Relaxed structures: P63/mmc Ru2B3(10-12) on P63/mmc Al5C3N(0001)

2 cells of Ru2B3(10-12) on 8 of Al5C3N(0001), with [1-210] along [1-100]; the film is strained by −1.0% and −3.1% in the plane and +1.6% along its normal. The learned potential PET-MAD placed the film on the substrate, for up to three pairs of terminations. DFT then relaxed up to 6 Å on each side of the interface, with the rest of the substrate held and the rest of the film rigid, and the same atoms of each slab alone.

The interface (80 Al, 60 B, 48 C, 16 N and 40 Ru atoms), relaxed in r2SCAN+rVV10:
244
Lattice="0 5.7543 0 -13.289 0 0 0 0 44.8" pbc="T T F"
N -11.626 2.874 6.526
N -8.303 2.874 6.526
N -4.981 2.874 6.526
N -1.659 2.874 6.526
N -13.287 5.751 6.526
N -9.965 5.751 6.526
N -6.642 5.751 6.526
N -3.32 5.751 6.526
Al -11.627 0.956 6.665
Al -8.304 0.956 6.665
Al -4.982 0.956 6.665
Al -1.66 0.956 6.665
Al -13.288 3.833 6.665
Al -9.965 3.833 6.665
Al -6.643 3.833 6.665
Al -3.321 3.833 6.665
Al -11.627 2.873 8.556
Al -8.304 2.873 8.556
Al -4.982 2.873 8.556
Al -1.66 2.873 8.556
Al -13.288 5.75 8.556
Al -9.965 5.75 8.556
Al -6.643 5.75 8.556
Al -3.321 5.75 8.556
C -11.626 0.955 8.876
C -8.303 0.955 8.876
C -4.981 0.955 8.876
C -1.659 0.955 8.876
C -13.287 3.832 8.876
C -9.965 3.832 8.876
C -6.642 3.832 8.876
C -3.32 3.832 8.876
Al -11.628 0.959 10.788
Al -8.305 0.959 10.788
Al -4.983 0.959 10.788
Al -1.661 0.959 10.788
Al -9.966 3.836 10.788
Al -6.644 3.836 10.788
Al -3.322 3.836 10.788
Al 0 3.836 10.788
C -9.967 0 11.778
C -6.645 0 11.778
C -3.322 0 11.778
C 0 0 11.778
C -11.628 2.877 11.778
C -8.306 2.877 11.778
C -4.983 2.877 11.778
C -1.661 2.877 11.778
Al -9.967 1.918 12.77
Al -6.645 1.918 12.77
Al -3.322 1.918 12.77
Al 0 1.918 12.77
Al -11.628 4.795 12.77
Al -8.306 4.795 12.77
Al -4.983 4.795 12.77
Al -1.661 4.795 12.77
C -9.967 1.918 14.685
C -6.645 1.918 14.685
C -3.322 1.918 14.685
C 0 1.918 14.685
C -11.628 4.795 14.685
C -8.306 4.795 14.685
C -4.983 4.795 14.685
C -1.661 4.795 14.685
Al -9.967 0 14.977
Al -6.645 0 14.977
Al -3.322 0 14.977
Al 0 0 14.977
Al -11.628 2.877 14.977
Al -8.306 2.877 14.977
Al -4.983 2.877 14.977
Al -1.661 2.877 14.977
N -9.967 0 16.968
N -6.645 0 16.968
N -3.322 0 16.968
N 0 0 16.968
Al -9.967 1.918 16.968
Al -6.645 1.918 16.968
Al -3.322 1.918 16.968
Al 0 1.918 16.968
N -11.628 2.877 16.968
N -8.306 2.877 16.968
N -4.983 2.877 16.968
N -1.661 2.877 16.968
Al -11.628 4.795 16.968
Al -8.306 4.795 16.968
Al -4.983 4.795 16.968
Al -1.661 4.795 16.968
Al -9.967 0 18.958
Al -6.645 0 18.958
Al -3.322 0 18.958
Al 0 0 18.958
Al -11.628 2.877 18.958
Al -8.306 2.877 18.958
Al -4.983 2.877 18.958
Al -1.661 2.877 18.958
C -9.967 1.918 19.25
C -6.645 1.918 19.25
C -3.322 1.918 19.25
C 0 1.918 19.25
C -11.628 4.795 19.25
C -8.306 4.795 19.25
C -4.983 4.795 19.25
C -1.661 4.795 19.25
Al -9.957 1.919 21.167
Al -6.644 1.913 21.164
Al -3.325 1.946 21.174
Al -0.018 1.92 21.168
Al -11.588 4.754 21.151
Al -8.288 4.768 21.165
Al -4.981 4.79 21.169
Al -1.699 4.825 21.163
C -0.018 0.025 22.125
C -6.654 5.737 22.121
C -3.319 0.015 22.169
C -8.314 2.844 22.2
C -11.609 2.871 22.163
C -4.968 2.899 22.154
C -1.657 2.906 22.181
C -9.962 5.693 22.184
Al -11.642 0.889 23.083
Al -8.276 0.896 23.127
Al -5.017 0.989 23.131
Al -0.019 3.936 23.093
Al -1.689 0.999 23.191
Al -9.933 3.774 23.192
Al -6.607 3.815 23.199
Al -3.328 3.852 23.237
C -8.325 0.841 25.009
C -11.691 0.916 24.966
C -5.046 1.004 25.007
C -13.25 3.952 25.007
C -1.713 1.046 25.114
Al -11.773 2.789 25.07
C -6.609 3.783 25.107
C -10.017 3.701 25.224
C -3.307 3.888 25.19
Al -3.42 0.071 25.356
Al -1.579 2.974 25.381
Al -10.089 5.696 25.484
Al -0.091 0.057 25.551
Al -8.194 2.819 25.619
Al -6.475 5.642 25.6
Al -4.979 2.841 25.681
B -8.296 0.553 26.477
B -10.218 2.948 26.697
Ru -11.631 1.318 27.133
Ru -11.757 4.298 27.089
Ru -2.167 1.307 27.337
Ru -2.437 4.196 27.432
B -3.812 0.038 27.66
B -7.424 0.115 27.775
B -4.125 1.798 27.866
B -7.551 3.027 27.994
B -0.147 1.386 28.073
Ru -9.051 1.608 28.102
B -0.308 4.248 28.087
Ru -9.109 4.464 28.084
B -1.206 2.796 28.578
B -1.226 5.664 28.594
Ru -5.516 0.093 28.745
Ru -5.562 2.936 28.713
B -7.111 1.523 28.942
B -7.111 4.468 28.85
B -10.959 4.316 29.098
B -10.915 1.437 29.15
Ru -12.521 2.854 29.433
Ru -12.533 5.719 29.439
Ru -3.023 2.848 29.738
Ru -3.014 0.005 29.756
B -4.589 1.484 30.031
B -4.59 4.332 29.987
B -8.412 1.491 30.212
B -8.418 4.374 30.166
Ru -9.98 0.035 30.483
Ru -9.98 2.924 30.483
B -1.045 2.876 30.504
B -1.04 5.75 30.525
B -2.05 1.442 31.031
B -2.05 4.309 31.02
Ru -6.458 4.366 31.038
Ru -6.455 1.488 31.072
B -8.007 0.044 31.307
B -8.009 2.932 31.304
B -11.82 0.014 31.535
B -11.814 2.892 31.531
Ru -0.079 1.449 31.819
Ru -0.079 4.321 31.822
Ru -3.905 1.463 32.087
Ru -3.904 4.338 32.073
B -5.464 0.03 32.348
B -5.464 2.908 32.348
B -9.283 0.024 32.59
B -9.283 2.901 32.59
Ru -10.842 1.466 32.874
B -1.931 1.471 32.888
Ru -10.842 4.343 32.874
B -1.931 4.348 32.888
Ru -7.312 0.028 33.401
B -2.927 0.029 33.389
Ru -7.312 2.905 33.401
B -2.927 2.906 33.389
B -8.869 1.466 33.686
B -8.869 4.343 33.686
B -12.692 1.472 33.935
B -12.692 4.349 33.935
Ru -0.953 0.032 34.178
Ru -0.953 2.909 34.178
Ru -4.774 0.027 34.43
Ru -4.774 2.904 34.43
B -6.324 1.466 34.722
B -6.324 4.344 34.722
B -10.152 1.468 34.978
B -10.152 4.346 34.978
Ru -11.716 0.031 35.248
B -2.794 0.03 35.246
Ru -11.716 2.908 35.248
B -2.794 2.907 35.246
Ru -8.159 1.467 35.759
B -3.8 1.467 35.752
Ru -8.159 4.344 35.759
B -3.8 4.345 35.752
B -9.729 0.03 36.061
B -9.729 2.907 36.061
B -0.346 0.033 36.414
B -0.346 2.91 36.414
Ru -1.874 1.47 36.533
Ru -1.874 4.347 36.533
Ru -5.649 1.462 36.807
Ru -5.649 4.339 36.807
B -7.144 0.025 37.185
B -7.144 2.902 37.185
B -11.032 0.033 37.448
B -11.032 2.91 37.448
Ru -12.532 1.47 37.502
Ru -12.532 4.348 37.502
B -3.63 1.46 37.697
B -3.63 4.337 37.697
B -4.452 0.02 37.851
B -4.452 2.897 37.851
Ru -9.036 0.032 38.027
Ru -9.036 2.909 38.027
B -10.496 1.473 38.299
B -10.496 4.35 38.299

The strained slab of P63/mmc Ru2B3(10-12) alone (60 B and 40 Ru atoms), relaxed in r2SCAN+rVV10:
100
Lattice="0 5.7543 0 -13.289 0 0 0 0 25.6" pbc="T T F"
B -10.276 2.877 7.112
B -10.257 5.754 7.109
Ru -11.653 1.436 7.364
Ru -11.65 4.318 7.359
Ru -2.17 1.453 7.613
Ru -2.256 4.323 7.638
B -3.766 2.872 7.695
B -4.15 1.225 8.106
B -7.519 2.861 8.073
B -7.524 5.746 8.086
Ru -9.077 4.305 8.246
B -0.273 4.31 8.222
Ru -9.073 1.435 8.261
B -0.2 1.431 8.341
B -1.197 2.892 8.76
B -1.18 5.754 8.795
Ru -5.583 0.015 8.896
Ru -5.543 2.856 8.858
B -7.098 4.293 9.004
B -7.111 1.43 9.067
B -10.963 1.436 9.319
B -10.955 4.32 9.306
Ru -12.538 2.886 9.643
Ru -12.522 5.747 9.663
Ru -3.031 0.012 9.888
Ru -3.027 2.885 9.907
B -4.603 4.327 10.128
B -4.594 1.44 10.158
B -8.402 4.305 10.337
B -8.414 1.432 10.36
Ru -9.973 2.873 10.646
Ru -9.966 5.744 10.648
B -1.056 2.884 10.692
B -1.062 5.751 10.682
Ru -6.449 1.428 11.217
B -2.057 1.438 11.189
Ru -6.449 4.3 11.208
B -2.058 4.322 11.186
B -8.001 2.87 11.47
B -7.999 5.738 11.469
B -11.815 2.873 11.715
B -11.808 5.752 11.718
Ru -0.085 1.437 11.993
Ru -0.086 4.316 11.996
Ru -3.906 1.436 12.238
Ru -3.904 4.313 12.231
B -5.465 2.872 12.511
B -5.465 5.749 12.511
B -9.283 2.865 12.753
B -9.283 5.742 12.753
Ru -10.843 1.43 13.037
Ru -10.843 4.307 13.037
B -1.932 1.435 13.05
B -1.932 4.312 13.05
Ru -7.313 2.869 13.564
B -2.927 2.871 13.552
Ru -7.313 5.747 13.564
B -2.927 5.748 13.552
B -8.87 1.43 13.848
B -8.87 4.307 13.848
B -12.693 1.436 14.098
B -12.693 4.313 14.098
Ru -0.954 2.873 14.34
Ru -0.954 5.75 14.34
Ru -4.774 2.868 14.593
Ru -4.774 5.746 14.593
B -6.324 1.431 14.885
B -6.324 4.308 14.885
B -10.153 1.433 15.14
B -10.153 4.31 15.14
Ru -11.717 2.873 15.41
B -2.794 2.872 15.408
Ru -11.717 5.75 15.41
B -2.794 5.749 15.408
Ru -8.16 1.431 15.921
B -3.801 1.431 15.915
Ru -8.16 4.308 15.921
B -3.801 4.309 15.915
B -9.73 2.871 16.224
B -9.73 5.748 16.224
B -0.346 2.874 16.577
B -0.346 5.751 16.577
Ru -1.875 1.434 16.696
Ru -1.875 4.311 16.696
Ru -5.649 1.427 16.969
Ru -5.649 4.304 16.969
B -7.144 2.866 17.347
B -7.144 5.744 17.347
B -11.032 2.874 17.611
B -11.032 5.751 17.611
Ru -12.532 1.435 17.665
Ru -12.532 4.312 17.665
B -3.631 1.424 17.86
B -3.631 4.301 17.86
B -4.452 2.861 18.013
B -4.452 5.738 18.013
Ru -9.037 2.874 18.19
Ru -9.037 5.751 18.19
B -10.497 1.437 18.462
B -10.497 4.314 18.462

The interface (80 Al, 60 B, 48 C, 16 N and 40 Ru atoms), relaxed in r2SCAN+rVV10:
244
Lattice="0 5.7543 0 -13.289 0 0 0 0 44.8" pbc="T T F"
N -11.626 2.874 6.575
N -8.303 2.874 6.575
N -4.981 2.874 6.575
N -1.659 2.874 6.575
N -13.287 5.751 6.575
N -9.965 5.751 6.575
N -6.642 5.751 6.575
N -3.32 5.751 6.575
Al -11.627 0.956 6.714
Al -8.304 0.956 6.714
Al -4.982 0.956 6.714
Al -1.66 0.956 6.714
Al -13.288 3.833 6.714
Al -9.965 3.833 6.714
Al -6.643 3.833 6.714
Al -3.321 3.833 6.714
Al -11.627 2.873 8.605
Al -8.304 2.873 8.605
Al -4.982 2.873 8.605
Al -1.66 2.873 8.605
Al -13.288 5.75 8.605
Al -9.965 5.75 8.605
Al -6.643 5.75 8.605
Al -3.321 5.75 8.605
C -11.626 0.955 8.925
C -8.303 0.955 8.925
C -4.981 0.955 8.925
C -1.659 0.955 8.925
C -13.287 3.832 8.925
C -9.965 3.832 8.925
C -6.642 3.832 8.925
C -3.32 3.832 8.925
Al -11.628 0.959 10.837
Al -8.305 0.959 10.837
Al -4.983 0.959 10.837
Al -1.661 0.959 10.837
Al -9.966 3.836 10.837
Al -6.644 3.836 10.837
Al -3.322 3.836 10.837
Al 0 3.836 10.837
C -9.967 0 11.827
C -6.645 0 11.827
C -3.322 0 11.827
C 0 0 11.827
C -11.628 2.877 11.827
C -8.306 2.877 11.827
C -4.983 2.877 11.827
C -1.661 2.877 11.827
Al -9.967 1.918 12.819
Al -6.645 1.918 12.819
Al -3.322 1.918 12.819
Al 0 1.918 12.819
Al -11.628 4.795 12.819
Al -8.306 4.795 12.819
Al -4.983 4.795 12.819
Al -1.661 4.795 12.819
C -9.967 1.918 14.734
C -6.645 1.918 14.734
C -3.322 1.918 14.734
C 0 1.918 14.734
C -11.628 4.795 14.734
C -8.306 4.795 14.734
C -4.983 4.795 14.734
C -1.661 4.795 14.734
Al -9.967 0 15.026
Al -6.645 0 15.026
Al -3.322 0 15.026
Al 0 0 15.026
Al -11.628 2.877 15.026
Al -8.306 2.877 15.026
Al -4.983 2.877 15.026
Al -1.661 2.877 15.026
N -9.967 0 17.016
N -6.645 0 17.016
N -3.322 0 17.016
N 0 0 17.016
Al -9.967 1.918 17.016
Al -6.645 1.918 17.016
Al -3.322 1.918 17.016
Al 0 1.918 17.016
N -11.628 2.877 17.016
N -8.306 2.877 17.016
N -4.983 2.877 17.016
N -1.661 2.877 17.016
Al -11.628 4.795 17.016
Al -8.306 4.795 17.016
Al -4.983 4.795 17.016
Al -1.661 4.795 17.016
Al -9.967 0 19.007
Al -6.645 0 19.007
Al -3.322 0 19.007
Al 0 0 19.007
Al -11.628 2.877 19.007
Al -8.306 2.877 19.007
Al -4.983 2.877 19.007
Al -1.661 2.877 19.007
C -9.967 1.918 19.299
C -6.645 1.918 19.299
C -3.322 1.918 19.299
C 0 1.918 19.299
C -11.628 4.795 19.299
C -8.306 4.795 19.299
C -4.983 4.795 19.299
C -1.661 4.795 19.299
Al -9.949 1.91 21.211
Al -6.618 1.864 21.213
Al -3.311 1.905 21.209
Al -0.04 1.985 21.22
Al -11.657 4.805 21.213
Al -8.3 4.771 21.222
Al -4.964 4.795 21.21
Al -1.619 4.824 21.222
C -9.97 0.014 22.182
C -3.302 0.023 22.186
C -0.026 0.025 22.233
C -8.295 2.834 22.24
C -4.949 2.832 22.162
C -11.646 2.931 22.19
C -1.628 2.896 22.227
C -6.64 5.715 22.259
Al -11.698 1.049 23.141
Al -6.544 3.711 23.149
Al -3.276 3.873 23.143
Al -8.337 0.895 23.205
Al -4.888 0.926 23.249
Al -10.033 3.862 23.173
Al -1.68 0.987 23.273
Al -13.255 3.911 23.333
C -11.695 1.117 25.019
C -3.281 3.894 25.003
C -6.517 3.665 25.057
C -9.984 3.89 25.055
C -8.324 0.884 25.185
C -4.921 0.88 25.179
C -1.722 1.06 25.2
Al -8.295 2.912 25.201
Al -6.524 5.591 25.188
Al -10.15 0.045 25.312
C -13.236 3.973 25.284
Al -4.77 2.803 25.474
Al -1.695 3.037 25.477
Al -13.237 0.185 25.637
Al -11.568 2.919 25.754
Al -3.369 5.636 25.802
B -7.934 0.225 26.747
B -1.707 1.251 26.77
B -0.372 4.112 26.91
Ru -9.39 4.401 27.249
Ru -9.365 1.601 27.283
B -7.9 3.058 27.365
Ru -5.767 0.226 27.538
B -1.326 2.818 27.622
B -1.28 5.543 27.637
Ru -5.882 3.088 27.665
B -7.317 1.531 27.946
B -7.34 4.624 27.905
B -11.241 4.364 28.087
B -11.24 1.451 28.189
Ru -12.626 2.9 28.464
Ru -12.684 5.734 28.485
Ru -3.179 0.111 28.604
Ru -3.23 2.987 28.674
B -4.774 1.605 28.823
B -4.752 4.492 28.806
B -8.598 1.534 29.278
B -8.587 4.451 29.259
B -1.238 2.935 29.421
Ru -10.162 0.089 29.544
B -1.248 0.057 29.454
Ru -10.134 2.966 29.545
B -2.248 1.523 29.95
B -2.246 4.394 29.936
Ru -6.603 1.557 30.015
Ru -6.596 4.48 30.003
B -8.164 0.118 30.323
B -8.139 3.011 30.312
B -12.032 0.081 30.531
B -12.014 2.971 30.524
Ru -0.277 1.521 30.792
Ru -0.28 4.392 30.809
Ru -4.078 1.548 31.039
Ru -4.075 4.437 31.029
B -5.62 0.122 31.322
B -5.623 3.007 31.305
B -9.467 0.104 31.582
B -9.459 2.982 31.577
B -2.106 1.54 31.842
B -2.11 4.417 31.842
Ru -11.022 1.54 31.858
Ru -11.022 4.412 31.855
Ru -7.484 0.112 32.374
B -3.103 0.1 32.359
Ru -7.484 2.989 32.374
B -3.103 2.977 32.359
B -9.04 1.549 32.657
B -9.04 4.426 32.657
B -12.863 1.547 32.901
B -12.863 4.424 32.901
Ru -1.127 0.108 33.161
Ru -1.127 2.985 33.161
Ru -4.947 0.106 33.421
Ru -4.947 2.984 33.421
B -6.516 1.549 33.692
B -6.516 4.426 33.692
B -10.319 1.547 33.95
B -10.319 4.424 33.95
Ru -11.868 0.108 34.193
B -2.971 0.109 34.227
Ru -11.868 2.985 34.193
B -2.971 2.986 34.227
B -3.967 1.546 34.733
B -3.967 4.424 34.733
Ru -8.353 1.547 34.752
Ru -8.353 4.424 34.752
B -9.917 0.109 35.058
B -9.917 2.986 35.058
B -0.407 0.111 35.257
B -0.407 2.988 35.257
Ru -1.992 1.548 35.506
Ru -1.992 4.425 35.506
Ru -5.788 1.545 35.768
Ru -5.788 4.422 35.768
B -7.365 0.106 36.117
B -7.365 2.984 36.117
B -11.26 0.11 36.404
B -11.26 2.988 36.404
Ru -12.787 1.549 36.559
B -3.824 1.546 36.64
Ru -12.787 4.426 36.559
B -3.824 4.423 36.64
Ru -9.277 0.111 37.133
B -4.778 0.106 37.117
Ru -9.277 2.988 37.133
B -4.778 2.983 37.117
B -10.809 1.551 37.322
B -10.809 4.428 37.322
B -1.178 1.554 37.687
B -1.178 4.431 37.687
Ru -2.742 0.106 37.795
Ru -2.742 2.983 37.795
Ru -6.649 0.107 38.052
Ru -6.649 2.985 38.052
B -8.048 1.546 38.258
B -8.048 4.423 38.258

The strained slab of P63/mmc Ru2B3(10-12) alone (60 B and 40 Ru atoms), relaxed in r2SCAN+rVV10:
100
Lattice="0 5.7543 0 -13.289 0 0 0 0 25.6" pbc="T T F"
B -7.817 0.106 7.131
B -7.817 2.984 7.131
Ru -9.3 1.546 7.435
Ru -9.297 4.423 7.438
B -2.198 1.544 7.591
B -0.566 4.422 7.559
B -1.373 0.112 7.726
B -1.373 2.977 7.727
Ru -5.781 0.101 7.892
Ru -5.781 2.989 7.892
B -7.28 1.545 7.974
B -7.295 4.422 8.016
B -11.204 1.545 8.287
B -11.147 4.423 8.392
Ru -12.628 0.091 8.629
Ru -12.628 3 8.629
Ru -3.17 0.112 8.927
Ru -3.17 2.976 8.927
B -4.766 1.544 9.046
B -4.729 4.422 9.045
B -8.56 1.546 9.381
B -8.584 4.423 9.4
Ru -10.134 0.126 9.711
B -1.178 0.108 9.666
Ru -10.134 2.966 9.711
B -1.178 2.981 9.666
Ru -6.597 1.545 10.199
B -2.199 1.544 10.211
Ru -6.601 4.422 10.2
B -2.191 4.421 10.18
B -8.147 0.108 10.479
B -8.147 2.984 10.479
B -11.99 0.102 10.691
B -11.99 2.99 10.692
Ru -0.233 1.545 11.002
Ru -0.235 4.422 11.013
Ru -4.056 4.419 11.245
Ru -4.061 1.542 11.263
B -5.613 0.103 11.5
B -5.613 2.984 11.501
B -9.433 0.111 11.761
B -9.433 2.983 11.761
Ru -10.988 1.546 12.046
Ru -10.989 4.424 12.041
B -2.082 4.419 12.046
B -2.081 1.542 12.057
Ru -7.457 0.111 12.569
B -3.075 0.099 12.554
Ru -7.457 2.988 12.569
B -3.075 2.977 12.554
B -9.013 1.548 12.851
B -9.013 4.425 12.851
B -12.836 1.546 13.096
B -12.836 4.423 13.096
Ru -1.1 0.107 13.356
Ru -1.1 2.984 13.356
Ru -4.92 0.106 13.616
Ru -4.92 2.983 13.616
B -6.489 1.549 13.886
B -6.489 4.426 13.886
B -10.292 1.546 14.145
B -10.292 4.423 14.145
Ru -11.841 0.107 14.387
B -2.944 0.108 14.421
Ru -11.841 2.985 14.387
B -2.944 2.985 14.421
Ru -8.326 1.546 14.947
B -3.94 1.546 14.928
Ru -8.326 4.423 14.947
B -3.94 4.423 14.928
B -9.89 0.108 15.252
B -9.89 2.985 15.252
B -0.38 0.11 15.451
B -0.38 2.987 15.451
Ru -1.965 1.547 15.7
Ru -1.965 4.424 15.7
Ru -5.761 1.544 15.963
Ru -5.761 4.421 15.963
B -7.338 0.106 16.312
B -7.338 2.983 16.312
B -11.233 0.11 16.599
B -11.233 2.987 16.599
Ru -12.76 1.548 16.753
B -3.797 1.545 16.835
Ru -12.76 4.425 16.753
B -3.797 4.422 16.835
Ru -9.25 0.11 17.328
B -4.751 0.105 17.312
Ru -9.25 2.987 17.328
B -4.751 2.982 17.312
B -10.782 1.55 17.517
B -10.782 4.427 17.517
B -1.151 1.554 17.881
B -1.151 4.431 17.881
Ru -2.715 0.105 17.989
Ru -2.715 2.982 17.989
Ru -6.622 0.107 18.247
Ru -6.622 2.984 18.247
B -8.021 1.545 18.453
B -8.021 4.422 18.453

The interface (80 Al, 60 B, 48 C, 16 N and 40 Ru atoms), relaxed in r2SCAN+rVV10:
244
Lattice="0 5.7543 0 -13.289 0 0 0 0 46.08" pbc="T T F"
N -11.626 2.874 7.134
N -8.303 2.874 7.134
N -4.981 2.874 7.134
N -1.659 2.874 7.134
N -13.287 5.751 7.134
N -9.965 5.751 7.134
N -6.642 5.751 7.134
N -3.32 5.751 7.134
Al -11.627 0.956 7.273
Al -8.304 0.956 7.273
Al -4.982 0.956 7.273
Al -1.66 0.956 7.273
Al -13.288 3.833 7.273
Al -9.965 3.833 7.273
Al -6.643 3.833 7.273
Al -3.321 3.833 7.273
Al -11.627 2.873 9.164
Al -8.304 2.873 9.164
Al -4.982 2.873 9.164
Al -1.66 2.873 9.164
Al -13.288 5.75 9.164
Al -9.965 5.75 9.164
Al -6.643 5.75 9.164
Al -3.321 5.75 9.164
C -11.626 0.955 9.484
C -8.303 0.955 9.484
C -4.981 0.955 9.484
C -1.659 0.955 9.484
C -13.287 3.832 9.484
C -9.965 3.832 9.484
C -6.642 3.832 9.484
C -3.32 3.832 9.484
Al -11.628 0.959 11.396
Al -8.305 0.959 11.396
Al -4.983 0.959 11.396
Al -1.661 0.959 11.396
Al -9.966 3.836 11.396
Al -6.644 3.836 11.396
Al -3.322 3.836 11.396
Al 0 3.836 11.396
C -9.967 0 12.386
C -6.645 0 12.386
C -3.322 0 12.386
C 0 0 12.386
C -11.628 2.877 12.386
C -8.306 2.877 12.386
C -4.983 2.877 12.386
C -1.661 2.877 12.386
Al -9.967 1.918 13.377
Al -6.645 1.918 13.377
Al -3.322 1.918 13.377
Al 0 1.918 13.377
Al -11.628 4.795 13.377
Al -8.306 4.795 13.377
Al -4.983 4.795 13.377
Al -1.661 4.795 13.377
C -9.967 1.918 15.293
C -6.645 1.918 15.293
C -3.322 1.918 15.293
C 0 1.918 15.293
C -11.628 4.795 15.293
C -8.306 4.795 15.293
C -4.983 4.795 15.293
C -1.661 4.795 15.293
Al -9.967 0 15.585
Al -6.645 0 15.585
Al -3.322 0 15.585
Al 0 0 15.585
Al -11.628 2.877 15.585
Al -8.306 2.877 15.585
Al -4.983 2.877 15.585
Al -1.661 2.877 15.585
N -9.967 0 17.575
N -6.645 0 17.575
N -3.322 0 17.575
N 0 0 17.575
Al -9.967 1.918 17.575
Al -6.645 1.918 17.575
Al -3.322 1.918 17.575
Al 0 1.918 17.575
N -11.628 2.877 17.575
N -8.306 2.877 17.575
N -4.983 2.877 17.575
N -1.661 2.877 17.575
Al -11.628 4.795 17.575
Al -8.306 4.795 17.575
Al -4.983 4.795 17.575
Al -1.661 4.795 17.575
Al -9.967 0 19.565
Al -6.645 0 19.565
Al -3.322 0 19.565
Al 0 0 19.565
Al -11.628 2.877 19.565
Al -8.306 2.877 19.565
Al -4.983 2.877 19.565
Al -1.661 2.877 19.565
C -9.967 1.918 19.857
C -6.645 1.918 19.857
C -3.322 1.918 19.857
C 0 1.918 19.857
C -11.628 4.795 19.857
C -8.306 4.795 19.857
C -4.983 4.795 19.857
C -1.661 4.795 19.857
Al -9.963 1.908 21.746
Al -6.662 1.854 21.766
Al -3.28 1.939 21.778
Al -0.022 1.947 21.775
Al -11.687 4.774 21.759
Al -8.322 4.821 21.773
Al -4.941 4.787 21.793
Al -1.639 4.838 21.789
C -9.95 0.014 22.713
C -8.317 2.834 22.74
C -11.656 2.888 22.715
C -4.964 2.869 22.74
C -3.303 0.03 22.803
C -0.015 0.011 22.768
C -1.656 2.893 22.789
C -6.665 0.004 22.882
Al -11.622 0.952 23.68
Al -6.649 3.701 23.656
Al -10.02 3.854 23.67
Al -8.432 0.981 23.815
Al -4.875 1.027 23.763
Al -0.031 3.846 23.833
Al -3.257 3.883 23.815
Al -1.62 1.008 23.891
C -11.557 0.953 25.548
C -6.654 3.739 25.533
C -10.022 3.821 25.525
Al -6.556 5.621 25.466
C -4.943 0.956 25.717
C -3.283 3.872 25.726
C -0.014 3.852 25.742
C -8.245 0.933 25.844
C -1.616 0.998 25.863
Al -13.202 0.028 26.039
Al -11.618 2.84 25.995
Al -4.903 2.903 26.011
Al -8.42 2.966 25.997
Al -1.671 2.92 26.237
Al -10.136 5.593 26.205
Al -3.249 5.745 26.258
B -8.612 0.875 27.401
Ru -6.399 1.114 27.529
Ru -6.515 3.947 27.673
B -7.935 2.47 28.069
B -11.854 5.5 28.108
B -11.839 2.539 28.247
Ru -13.285 3.977 28.162
Ru -0.122 1.149 28.391
B -4.506 4.004 28.379
B -4.473 1.123 28.493
B -5.453 2.555 28.839
B -5.49 5.427 28.808
Ru -9.828 5.519 28.831
Ru -9.82 2.552 28.936
B -11.416 1.119 29.132
B -11.345 4.041 29.063
B -1.889 3.986 29.083
B -1.946 1.161 29.346
Ru -3.494 2.595 29.635
Ru -3.473 5.438 29.567
Ru -7.291 5.488 29.941
Ru -7.292 2.589 30.023
B -8.87 4.085 30.137
B -8.875 1.127 30.216
B -12.674 4.033 30.345
B -12.723 1.144 30.417
Ru -0.974 2.61 30.667
Ru -0.977 5.443 30.661
B -5.289 5.473 30.702
B -5.301 2.599 30.757
B -6.313 1.139 31.24
Ru -10.716 4.037 31.224
B -6.312 4.065 31.232
Ru -10.739 1.149 31.258
B -12.288 2.606 31.486
B -12.29 5.453 31.489
B -2.787 5.463 31.734
B -2.792 2.597 31.757
Ru -4.338 1.151 32.03
Ru -4.341 4.037 32.034
Ru -8.182 1.146 32.292
Ru -8.175 4.039 32.277
B -9.743 2.599 32.541
B -9.747 5.465 32.546
B -0.27 2.598 32.765
B -0.273 5.463 32.762
B -6.196 1.156 33.082
Ru -1.818 1.151 33.069
B -6.196 4.033 33.082
Ru -1.818 4.028 33.069
Ru -11.588 2.597 33.6
B -7.205 2.586 33.586
Ru -11.588 5.474 33.6
B -7.205 5.463 33.586
B -13.143 1.157 33.883
B -13.143 4.034 33.883
B -3.661 1.156 34.123
B -3.661 4.033 34.123
Ru -5.232 2.593 34.385
Ru -5.232 5.471 34.385
Ru -9.051 2.592 34.636
Ru -9.051 5.469 34.636
B -10.609 1.157 34.921
B -10.609 4.034 34.921
B -1.128 1.155 35.18
B -1.128 4.033 35.18
Ru -2.681 2.594 35.42
Ru -2.681 5.471 35.42
B -7.083 2.595 35.452
B -7.083 5.472 35.452
Ru -12.439 1.156 35.97
B -8.086 1.155 35.954
Ru -12.439 4.033 35.97
B -8.086 4.032 35.954
B -0.727 2.594 36.272
B -0.727 5.471 36.272
B -4.511 2.596 36.483
B -4.511 5.473 36.483
Ru -6.102 1.157 36.724
Ru -6.102 4.034 36.724
Ru -9.92 1.153 37.037
Ru -9.92 4.031 37.037
B -11.423 2.594 37.429
B -11.423 5.471 37.429
B -2.075 2.595 37.685
B -2.075 5.472 37.685
Ru -3.597 1.157 37.79
Ru -3.597 4.034 37.79
B -7.968 1.156 37.881
B -7.968 4.033 37.881
B -8.885 2.594 38.233
Ru -0.06 2.596 38.231
B -8.885 5.471 38.233
Ru -0.06 5.473 38.231
B -1.509 1.159 38.528
B -1.509 4.037 38.528
B -5.279 1.166 38.904
B -5.279 4.043 38.904
Ru -6.872 2.593 38.978
Ru -6.872 5.47 38.978
